Relaxed structures from a DFT study of these cases:
- an O vacancy with added H near the interface of amorphous HfO2 on amorphous In3GaZn2O8
- an O vacancy near the interface of amorphous HfO2 on amorphous In3GaZn2O8

They can include metastable forms and reference structures, such as a clean host or a free molecule. Learned potentials proposed many of the starting structures, and made any amorphous part.

A periodic cell (Ga10HHf40In30O159Zn20, charge +1), relaxed in r2SCAN:
260
Lattice="11 0 0 0 11 0 0 0 26.6804" pbc="T T T"
O 5.09 3.135 0.082
O 4.35 5.808 0.321
In 1.687 9.279 0.313
Ga 0.842 4.083 0.719
O 3.489 8.339 0.666
O 10.482 5.394 0.896
In 9.612 1.847 0.984
O 0.391 7.802 1.146
Zn 4.82 1.544 1.236
O 6.981 5.388 1.409
O 7.462 9.709 1.396
Zn 6.881 7.545 1.511
O 8.846 7.383 1.597
O 0.512 2.66 1.924
Zn 5.712 4.016 1.93
O 1.95 5.073 1.918
In 9.657 9.387 1.851
In 4.768 9.763 1.898
O 0.71 10.238 1.942
In 3.687 6.604 2.097
In 8.824 5.284 2.348
Zn 7.208 0.395 2.378
In 1.701 1.012 2.449
Ga 0.735 6.435 2.391
O 9.235 0.396 2.507
O 6.331 2.212 2.492
O 3.447 2.158 2.564
O 5.338 7.788 2.741
O 9.069 3.217 2.771
O 3.05 10.438 3.142
Zn 3.05 3.911 3.305
O 4.662 5.051 3.296
O 2.109 7.317 3.285
O 10.511 5.889 3.65
O 5.783 10.706 3.649
In 1.542 9.175 3.845
Zn 4.294 0.904 3.928
Zn 7.599 2.491 3.942
O 10.292 9.095 3.948
In 10.92 3.53 4.004
O 0.612 1.366 4.318
O 7.915 5.652 4.261
In 9.898 0.144 4.579
In 5.769 6.556 4.588
In 9.232 7.37 4.702
O 1.833 3.987 4.78
O 7.272 8.1 4.836
O 7.974 0.721 4.951
In 6.621 9.916 5.398
O 3.464 1.373 5.544
O 7.017 3.107 5.693
O 9.761 3.707 5.686
O 3.85 6.888 5.705
Ga 8.046 4.666 5.877
O 1.856 9.134 5.894
In 2.589 5.266 6.247
In 1.516 1.282 6.284
O 6.28 5.513 6.329
O 4.736 9.698 6.432
O 10.699 0.059 6.544
O 9.862 7.966 6.574
Ga 3.407 8.404 6.647
Ga 4.222 0.411 6.943
Zn 5.458 3.582 6.865
In 7.604 1.45 6.967
Zn 0.294 9.174 7.027
O 7.501 10.367 7.234
O 5.548 1.559 7.431
O 3.786 4.202 7.514
O 8.754 5.35 7.48
O 0.975 5.576 7.466
In 10.529 4.023 7.705
O 2.677 0.342 7.908
O 0.824 2.328 7.962
Ga 9.101 7.093 7.961
O 9.06 2.329 8.1
Zn 6.405 6.044 8.14
O 2.964 8.066 8.448
In 10.287 0.582 8.589
O 6.334 4.047 8.78
O 7.502 7.595 8.757
O 0.498 9.755 8.9
Zn 1.392 6.701 9.005
In 7.016 9.713 9.123
O 10.375 7.035 9.293
Zn 5.409 1.322 9.449
Zn 2.079 2.025 9.416
In 2.61 9.907 9.512
In 4.329 4.437 9.563
O 4.921 10.395 9.604
O 7.275 1.174 9.726
In 8.003 3.356 9.776
O 10.024 4.258 9.818
O 5.315 6.381 9.76
O 9.056 10.038 9.755
O 3.97 2.438 9.905
O 2.657 5.639 10.203
Ga 10.498 8.794 10.293
O 10.434 1.229 10.533
In 3.746 7.343 10.705
O 1.294 7.935 10.743
O 2.287 0.507 10.772
Ga 9.778 5.923 10.801
In 6.98 7.071 11.027
O 1.639 3.007 11.2
O 7.98 5.271 11.17
O 6.582 9.089 11.155
In 8.542 0.579 11.275
O 9.141 7.674 11.347
In 10.601 3.061 11.632
O 3.482 9.155 11.594
Ga 5.101 10.136 11.582
O 8.486 2.704 11.787
Zn 0.745 0.388 11.877
In 3.552 1.946 11.961
O 4.043 4.083 12.087
In 2.037 4.845 12.091
O 10.812 9.688 12.087
O 5.419 0.899 12.231
O 10.863 5.264 12.185
O 5.242 6.813 12.458
In 1.358 8.342 12.804
Zn 8.092 4.254 12.917
O 8.04 10.674 13.031
In 9.118 8.793 13.125
O 10.794 1.51 13.17
Ga 4.983 5.148 13.213
O 2.28 6.493 13.428
O 2.601 0.996 13.583
O 5.18 9.856 13.657
O 6.41 4.158 13.756
O 1.217 3.909 13.947
O 10.68 7.563 13.938
Zn 5.812 8.028 13.933
O 7.667 7.65 14.003
Hf 6.36 0.409 14.197
O 9.256 4.645 14.406
Hf 0.071 5.647 14.391
Zn 3.374 10.371 14.351
Zn 9.78 0.724 14.7
Hf 1.18 2.046 14.69
O 2.246 8.774 14.716
O 4.339 5.309 14.974
O 5.222 1.947 15.057
O 8.08 0.407 15.39
Hf 3.128 6.953 15.369
O 0.481 10.947 15.38
Zn 8.316 6.707 15.505
O 10.428 2.423 15.69
Hf 5.846 3.906 15.72
O 4.891 7.975 15.654
O 1.531 5.84 15.947
O 2.48 2.403 16.216
O 5.837 10.764 16.153
O 7.514 2.804 16.341
O 10.034 5.979 16.272
O 3.112 10.748 16.302
Hf 9.271 3.897 16.404
O 7.002 5.436 16.355
Hf 1.367 9.738 16.636
Hf 4.353 1.234 16.809
O 7.66 7.941 17.011
Hf 5.828 8.931 17.161
Hf 7.812 0.926 17.302
O 4.703 3.421 17.319
O 2.539 7.822 17.322
O 10.827 8.298 17.37
O 0.135 4.104 17.613
O 9.513 10.677 17.64
Hf 0.648 6.427 17.695
Hf 2.014 3.323 17.902
O 8.632 4.624 18.222
O 5.961 1.286 18.289
O 9.236 2.05 18.282
Hf 7.093 6.012 18.317
Hf 9.053 8.804 18.299
O 5.32 7.368 18.389
O 4.514 9.879 18.52
O 7.249 10.032 18.482
O 1.312 10.646 18.47
O 3.38 1.901 18.658
O 2.216 5.164 18.756
O 0.903 2.113 19.11
Hf 10.5 0.538 19.222
O 5.997 4.821 19.348
Hf 3.594 8.113 19.269
Hf 5.245 3.006 19.395
Hf 10.06 3.644 19.422
O 10.688 5.839 19.522
O 8.374 7.17 19.454
O 1.466 7.679 19.709
Hf 2.538 0.629 20.033
O 10.009 9.463 19.999
Hf 5.95 10.712 20.001
O 6.816 2.43 20.502
Hf 1.541 5.752 20.649
O 4.547 1.03 20.696
O 9.851 1.905 20.718
O 3.633 6.64 20.698
O 2.776 9.651 20.681
O 8.748 4.47 20.752
O 5.211 9.057 20.905
O 0.688 0.146 20.985
O 0.517 3.963 21.03
O 4.285 3.686 21.122
Hf 9.32 6.332 21.11
Hf 0.74 9.045 21.15
O 7.419 10.719 21.328
O 2.343 1.883 21.675
O 0.118 6.955 21.889
Hf 0.366 2.115 22.045
Hf 7.507 3.456 21.965
O 8.035 7.613 22.032
Hf 4.402 5.46 22.207
O 6.426 5.15 22.362
O 2.284 5.583 22.544
Hf 3.982 9.037 22.492
Hf 4.171 2.151 22.59
Hf 8.261 9.528 22.565
O 2.01 8.518 22.766
O 10.262 9.398 22.777
O 8.863 5.39 23.086
O 4.267 10.975 23.062
O 4.935 7.309 23.218
O 6.244 2.247 23.289
O 8.954 2.594 23.258
O 0.604 0.67 23.698
O 4.132 4.009 23.658
Hf 7.22 6.612 23.71
O 0.464 3.24 23.78
Hf 1.393 6.862 23.814
O 7.252 8.702 24.166
O 8.581 10.874 24.248
O 3.164 1.805 24.432
Hf 9.801 4.212 24.481
Hf 7.66 1.764 24.643
O 3.783 9.116 24.721
Hf 10.561 10.229 24.657
O 10.961 5.898 24.901
O 5.779 5.767 24.998
O 2.861 6.288 25.011
Hf 3.932 0.057 25.07
O 0.627 8.488 25.222
Hf 1.153 1.889 25.269
O 5.989 0.326 25.365
O 8.052 3.575 25.424
O 8.391 6.392 25.458
Hf 3.916 4.323 25.648
Hf 4.523 7.387 25.59
Hf 7.478 9.779 26.01
O 10.793 0.577 26.169
O 10.586 3.133 26.174
O 2.164 3.519 26.22
Zn 7.052 5 26.249
O 9.381 9.122 26.197
O 2.315 0.184 26.253
H 6.056 0.759 26.25
Hf 10.072 7.091 26.352
O 6.117 8.316 26.469
O 7.97 0.986 26.577

A periodic cell (Ga10HHf40In30O159Zn20, charge +1), relaxed in r2SCAN:
260
Lattice="11 0 0 0 11 0 0 0 26.6804" pbc="T T T"
O 5.129 3.173 0.077
O 4.348 5.826 0.332
In 1.675 9.235 0.323
H 3.345 0.257 0.524
Ga 0.85 4.079 0.705
O 3.493 8.335 0.677
O 10.477 5.378 0.889
In 9.663 1.853 1.008
O 0.38 7.779 1.149
Zn 4.997 1.54 1.184
O 6.972 5.397 1.43
O 7.452 9.713 1.43
Zn 6.881 7.53 1.497
O 8.844 7.376 1.586
In 9.658 9.385 1.843
O 0.535 2.662 1.925
O 1.955 5.065 1.911
In 4.827 9.742 1.946
Zn 5.708 4.025 1.964
O 0.734 10.227 1.951
In 3.688 6.602 2.112
In 8.825 5.282 2.345
Zn 7.252 0.395 2.412
Ga 0.737 6.419 2.39
O 9.274 0.393 2.519
In 1.709 1.017 2.497
O 3.485 2.146 2.524
O 6.39 2.226 2.481
O 9.097 3.222 2.781
O 5.349 7.774 2.759
O 3.067 10.434 3.155
Zn 3.054 3.885 3.287
O 4.655 5.048 3.314
O 2.105 7.304 3.29
O 10.512 5.883 3.651
O 5.806 10.726 3.677
In 1.554 9.167 3.849
Zn 4.309 0.924 3.91
O 10.297 9.085 3.944
Zn 7.638 2.497 3.955
In 10.926 3.548 4.016
O 0.611 1.381 4.334
O 7.919 5.653 4.264
In 9.914 0.129 4.593
In 5.776 6.556 4.598
In 9.237 7.369 4.707
O 1.846 3.987 4.771
O 7.278 8.099 4.852
O 7.997 0.726 4.957
In 6.633 9.916 5.417
O 3.468 1.374 5.531
O 7.021 3.11 5.693
O 9.762 3.715 5.696
O 3.857 6.89 5.71
Ga 8.047 4.671 5.884
O 1.861 9.123 5.899
In 2.594 5.268 6.242
In 1.525 1.296 6.292
O 6.281 5.51 6.335
O 4.744 9.697 6.441
O 10.715 0.059 6.552
O 9.864 7.975 6.576
Ga 3.414 8.404 6.656
Ga 4.226 0.414 6.932
Zn 5.458 3.582 6.866
In 7.609 1.458 6.97
Zn 0.304 9.172 7.037
O 7.516 10.375 7.242
O 5.55 1.561 7.427
O 3.784 4.201 7.513
O 8.752 5.36 7.485
O 0.977 5.582 7.458
In 10.529 4.032 7.711
O 2.683 0.348 7.901
O 0.826 2.338 7.966
Ga 9.097 7.105 7.962
O 9.063 2.333 8.104
Zn 6.409 6.045 8.145
O 2.967 8.071 8.457
In 10.288 0.584 8.592
O 6.332 4.046 8.779
O 7.496 7.604 8.756
O 0.504 9.759 8.907
Zn 1.386 6.702 9.004
In 7.016 9.722 9.129
O 10.371 7.04 9.291
Zn 5.407 1.329 9.447
Zn 2.074 2.038 9.422
In 2.616 9.921 9.51
In 4.326 4.441 9.562
O 4.92 10.402 9.603
O 7.273 1.173 9.724
In 8.002 3.359 9.777
O 10.022 4.265 9.82
O 5.313 6.382 9.76
O 9.06 10.042 9.756
O 3.968 2.444 9.905
O 2.652 5.641 10.197
Ga 10.499 8.797 10.297
O 10.433 1.237 10.533
In 3.738 7.35 10.692
O 2.283 0.517 10.77
Ga 9.773 5.931 10.801
O 1.283 7.925 10.75
In 6.972 7.076 11.032
O 1.633 3.015 11.2
O 7.974 5.277 11.167
O 6.577 9.094 11.155
In 8.544 0.585 11.276
O 9.135 7.68 11.345
In 10.596 3.068 11.637
O 3.475 9.162 11.584
Ga 5.095 10.141 11.58
O 8.48 2.709 11.786
Zn 0.744 0.393 11.879
In 3.547 1.955 11.963
O 4.034 4.091 12.085
In 2.029 4.854 12.089
O 10.807 9.694 12.088
O 5.412 0.906 12.227
O 10.855 5.271 12.185
O 5.23 6.821 12.454
In 1.347 8.343 12.805
Zn 8.083 4.26 12.914
O 8.032 10.677 13.027
In 9.11 8.799 13.125
O 10.782 1.514 13.167
Ga 4.973 5.157 13.211
O 2.265 6.495 13.434
O 2.587 1.001 13.577
O 6.399 4.165 13.748
O 5.168 9.862 13.651
O 1.204 3.911 13.942
O 10.668 7.568 13.94
Zn 5.8 8.035 13.931
O 7.655 7.652 13.995
Hf 6.348 0.417 14.191
Zn 3.363 10.376 14.345
O 9.247 4.647 14.402
Hf 0.06 5.65 14.392
Zn 9.767 0.73 14.697
Hf 1.168 2.05 14.688
O 2.236 8.778 14.711
O 5.206 1.953 15.049
O 4.328 5.315 14.971
O 8.066 0.414 15.382
Hf 3.113 6.955 15.37
O 0.464 10.948 15.371
Zn 8.303 6.715 15.503
O 4.875 7.983 15.647
O 10.417 2.428 15.688
Hf 5.834 3.911 15.713
O 1.517 5.839 15.951
O 5.825 10.772 16.147
O 2.466 2.42 16.212
O 7.501 2.808 16.331
O 6.987 5.443 16.349
O 10.018 5.984 16.27
O 3.093 10.761 16.291
Hf 9.256 3.903 16.4
Hf 1.352 9.741 16.627
Hf 4.336 1.243 16.803
O 7.64 7.951 17.005
Hf 5.807 8.941 17.155
Hf 7.792 0.93 17.294
O 4.701 3.423 17.313
O 2.518 7.83 17.313
O 10.806 8.304 17.368
O 0.111 4.11 17.615
O 9.488 10.678 17.633
Hf 0.631 6.438 17.697
Hf 1.986 3.332 17.899
O 8.606 4.628 18.217
O 5.946 1.29 18.283
O 9.217 2.054 18.272
Hf 7.069 6.018 18.312
Hf 9.032 8.806 18.298
O 5.296 7.371 18.376
O 4.489 9.892 18.501
O 7.228 10.038 18.486
O 1.289 10.656 18.455
O 3.356 1.913 18.645
O 2.199 5.17 18.758
O 0.88 2.117 19.111
Hf 10.478 0.54 19.209
O 5.978 4.826 19.348
Hf 3.583 8.123 19.268
Hf 5.232 3.008 19.388
Hf 10.024 3.652 19.419
O 10.662 5.846 19.517
O 8.348 7.173 19.451
O 1.447 7.68 19.701
Hf 2.512 0.637 20.017
O 9.987 9.468 19.996
Hf 5.93 10.716 19.998
O 6.793 2.424 20.506
Hf 1.517 5.758 20.649
O 4.524 1.052 20.667
O 9.814 1.905 20.712
O 3.613 6.666 20.721
O 2.747 9.66 20.669
O 8.716 4.469 20.758
O 5.168 9.034 20.848
O 0.663 0.152 20.969
O 0.491 3.969 21.017
O 4.263 3.703 21.113
Hf 9.293 6.33 21.106
Hf 0.719 9.048 21.147
O 7.367 10.687 21.358
O 2.318 1.889 21.663
O 0.097 6.952 21.883
Hf 0.335 2.119 22.017
Hf 7.481 3.439 21.987
O 8.019 7.616 22.035
Hf 4.385 5.465 22.215
O 6.403 5.144 22.377
O 2.261 5.578 22.544
Hf 3.965 9.004 22.455
Hf 4.156 2.167 22.555
Hf 8.265 9.528 22.59
O 2 8.504 22.754
O 10.275 9.389 22.783
O 4.301 10.953 22.967
O 8.841 5.391 23.087
O 4.947 7.318 23.209
O 6.188 2.262 23.29
O 8.892 2.601 23.299
O 0.581 0.698 23.658
O 4.085 4.005 23.658
Hf 7.21 6.613 23.718
O 0.418 3.27 23.757
Hf 1.372 6.854 23.813
O 7.307 8.68 24.198
O 8.621 10.895 24.246
O 3.163 1.732 24.428
Hf 9.72 4.218 24.509
Hf 7.579 1.722 24.71
O 3.788 9.136 24.707
Hf 10.564 10.245 24.661
Hf 4.165 0.049 24.948
O 10.938 5.903 24.904
O 5.754 5.772 25.004
O 2.86 6.31 25.005
O 6.092 0.237 25.245
Hf 1.165 1.973 25.167
O 0.65 8.504 25.224
O 8.011 3.549 25.474
O 8.384 6.329 25.47
Hf 3.938 4.352 25.65
Hf 4.515 7.409 25.606
Hf 7.439 9.841 26.03
O 0.073 0.523 26.166
O 10.591 3.104 26.162
O 2.176 3.544 26.191
O 9.393 9.149 26.211
Zn 6.999 4.97 26.271
Hf 10.045 7.096 26.353
O 2.638 0.155 26.509
O 6.109 8.327 26.484
O 8.104 0.959 26.59

A periodic cell (Ga10HHf40In30O159Zn20, charge +1), relaxed in r2SCAN:
260
Lattice="11 0 0 0 11 0 0 0 26.6804" pbc="T T T"
O 5.2 3.132 0.006
O 4.297 5.741 0.288
In 1.757 9.286 0.268
O 3.578 8.329 0.611
Ga 0.829 4.095 0.712
O 10.441 5.413 0.865
In 9.66 1.826 0.992
Zn 4.917 1.526 1.127
O 0.404 7.814 1.113
O 7.128 9.75 1.342
O 6.979 5.403 1.428
O 8.848 7.458 1.711
Zn 6.913 7.643 1.748
In 9.799 9.382 1.824
O 0.531 2.663 1.928
O 1.926 5.09 1.907
In 4.78 9.838 1.938
O 0.812 10.239 1.929
Zn 5.732 4.015 1.983
In 3.709 6.602 2.06
In 8.827 5.273 2.342
Zn 7.222 0.409 2.373
In 1.767 1.033 2.447
Ga 0.746 6.466 2.387
O 9.232 0.309 2.475
O 3.498 2.207 2.507
O 6.341 2.223 2.505
O 9.089 3.197 2.768
O 5.287 7.817 2.8
O 2.139 7.347 3.24
O 3.092 10.491 3.216
Zn 3.04 3.93 3.28
O 4.657 5.067 3.296
O 10.525 5.888 3.631
O 5.812 10.763 3.691
Zn 4.362 1.024 3.903
O 10.372 9.095 3.948
In 1.613 9.193 3.876
Zn 7.627 2.486 3.951
In 10.933 3.53 4.003
O 0.628 1.368 4.306
O 7.926 5.653 4.258
In 9.932 0.125 4.574
In 5.755 6.562 4.607
In 9.249 7.383 4.663
O 1.846 3.99 4.776
O 7.287 8.119 4.76
O 8.027 0.736 4.951
In 6.639 9.918 5.4
O 3.489 1.406 5.534
O 7.026 3.111 5.694
O 9.773 3.719 5.684
O 3.853 6.88 5.727
Ga 8.055 4.674 5.874
O 1.875 9.102 5.926
In 1.538 1.302 6.275
In 2.595 5.255 6.257
O 6.291 5.521 6.331
O 4.756 9.687 6.445
O 10.73 0.06 6.543
O 9.851 7.971 6.553
Ga 3.429 8.395 6.679
Ga 4.237 0.412 6.915
Zn 5.467 3.573 6.869
In 7.625 1.451 6.962
Zn 0.294 9.166 7.027
O 7.525 10.365 7.228
O 5.566 1.55 7.423
O 3.797 4.197 7.52
O 8.754 5.35 7.484
O 0.979 5.58 7.469
In 10.532 4.027 7.706
O 2.695 0.349 7.887
Ga 9.098 7.1 7.947
O 0.838 2.338 7.957
O 9.074 2.328 8.101
Zn 6.417 6.036 8.147
O 2.987 8.065 8.481
In 10.306 0.581 8.586
O 7.5 7.602 8.748
O 6.34 4.04 8.778
O 0.513 9.75 8.902
Zn 1.383 6.695 9.017
In 7.023 9.72 9.121
O 10.365 7.039 9.284
Zn 5.413 1.323 9.439
Zn 2.083 2.043 9.417
In 2.626 9.931 9.5
In 4.337 4.436 9.572
O 4.924 10.398 9.603
O 7.28 1.165 9.721
In 8.01 3.353 9.773
O 10.028 4.261 9.818
O 5.324 6.375 9.763
O 9.068 10.038 9.751
O 3.977 2.438 9.907
O 2.662 5.636 10.201
Ga 10.503 8.791 10.294
O 10.44 1.233 10.53
In 3.745 7.353 10.676
O 2.285 0.518 10.766
Ga 9.776 5.928 10.798
O 1.272 7.906 10.755
In 6.979 7.074 11.033
O 1.64 3.014 11.2
O 7.979 5.272 11.167
O 6.582 9.094 11.152
In 8.55 0.578 11.272
O 9.139 7.676 11.347
In 10.602 3.064 11.632
O 3.473 9.158 11.581
Ga 5.097 10.135 11.58
O 8.486 2.704 11.783
Zn 0.748 0.389 11.878
In 3.551 1.95 11.964
O 4.04 4.086 12.088
In 2.035 4.853 12.091
O 10.813 9.69 12.089
O 5.414 0.898 12.232
O 10.857 5.266 12.185
O 5.239 6.819 12.457
In 1.352 8.337 12.806
Zn 8.087 4.253 12.913
O 8.039 10.678 13.03
In 9.115 8.796 13.126
O 10.784 1.51 13.167
Ga 4.979 5.155 13.212
O 2.274 6.492 13.437
O 2.587 0.996 13.58
O 5.168 9.855 13.654
O 6.404 4.16 13.751
O 1.206 3.908 13.944
O 10.671 7.561 13.941
Zn 5.801 8.029 13.937
O 7.658 7.658 14.004
Hf 6.35 0.407 14.195
O 9.245 4.645 14.408
Hf 0.058 5.643 14.391
Zn 3.363 10.371 14.351
Zn 9.764 0.73 14.694
Hf 1.166 2.046 14.69
O 2.235 8.774 14.719
O 4.333 5.311 14.973
O 5.211 1.945 15.051
O 8.068 0.403 15.39
Hf 3.116 6.949 15.371
O 0.464 10.95 15.378
Zn 8.303 6.711 15.504
O 10.412 2.428 15.689
Hf 5.837 3.902 15.714
O 4.877 7.977 15.656
O 1.515 5.839 15.95
O 2.463 2.409 16.216
O 5.823 10.763 16.152
O 7.502 2.8 16.341
O 10.016 5.977 16.277
O 3.096 10.75 16.302
Hf 9.253 3.9 16.411
O 6.997 5.431 16.352
Hf 1.348 9.74 16.633
Hf 4.341 1.235 16.807
O 7.642 7.939 17.015
Hf 5.811 8.934 17.167
Hf 7.798 0.922 17.302
O 4.697 3.414 17.311
O 2.52 7.825 17.325
O 10.807 8.297 17.368
O 0.108 4.1 17.622
O 9.499 10.674 17.642
Hf 0.622 6.424 17.693
Hf 1.989 3.317 17.905
O 8.607 4.618 18.236
O 5.95 1.282 18.287
O 9.218 2.043 18.291
Hf 7.072 6.014 18.313
Hf 9.037 8.804 18.303
O 5.297 7.373 18.39
O 4.496 9.883 18.528
O 7.234 10.03 18.488
O 1.298 10.643 18.47
O 3.362 1.898 18.651
O 2.189 5.164 18.748
O 0.885 2.106 19.113
Hf 10.484 0.533 19.227
O 5.971 4.827 19.339
Hf 3.558 8.12 19.256
Hf 5.236 3.004 19.386
Hf 10.033 3.638 19.435
O 10.659 5.839 19.526
O 8.351 7.168 19.46
O 1.431 7.683 19.713
Hf 2.528 0.623 20.029
O 9.998 9.462 19.999
Hf 5.942 10.714 20.012
O 6.8 2.434 20.509
Hf 1.514 5.75 20.637
O 4.535 1.036 20.683
O 9.835 1.899 20.731
O 3.602 6.646 20.671
O 2.757 9.644 20.685
O 8.741 4.463 20.788
O 5.204 9.068 20.928
O 0.676 0.142 20.988
O 0.502 3.957 21.029
O 4.245 3.687 21.083
Hf 9.289 6.33 21.11
Hf 0.719 9.05 21.162
O 7.409 10.726 21.341
O 2.326 1.882 21.668
O 0.084 6.957 21.896
Hf 0.361 2.102 22.047
Hf 7.487 3.433 21.996
O 8.025 7.625 22.04
Hf 4.384 5.462 22.155
O 6.404 5.153 22.319
O 2.258 5.604 22.527
Hf 3.968 9.046 22.502
Hf 4.157 2.17 22.572
Hf 8.239 9.546 22.598
O 1.994 8.52 22.789
O 10.245 9.404 22.794
O 4.188 10.997 23.025
O 8.809 5.379 23.146
O 4.923 7.282 23.208
O 6.189 2.288 23.296
O 8.893 2.571 23.307
O 4.086 4.043 23.604
O 0.615 0.663 23.712
Hf 7.178 6.606 23.67
O 0.467 3.219 23.781
Hf 1.324 6.858 23.783
O 7.225 8.719 24.176
O 8.59 10.903 24.271
O 3.244 1.871 24.48
Hf 9.786 4.133 24.484
Hf 7.543 1.741 24.738
O 3.91 9.124 24.725
Hf 10.542 10.248 24.68
O 10.87 5.908 24.882
Hf 4.073 0.09 25.049
O 5.758 5.714 24.976
O 2.814 6.312 24.986
O 0.586 8.477 25.225
O 6.052 0.249 25.261
Hf 1.213 1.859 25.279
O 8.055 3.558 25.485
O 8.265 6.524 25.525
Hf 4.463 7.311 25.536
Hf 3.929 4.238 25.61
Hf 7.419 9.898 26.004
H 7.066 7.381 26.1
O 2.397 0.175 26.218
O 10.871 0.556 26.207
O 10.614 3.114 26.175
O 2.17 3.517 26.239
Zn 6.964 4.908 26.28
Hf 10.049 7.111 26.335
O 9.349 9.177 26.268
O 6.334 7.989 26.443
O 8.04 0.964 26.617
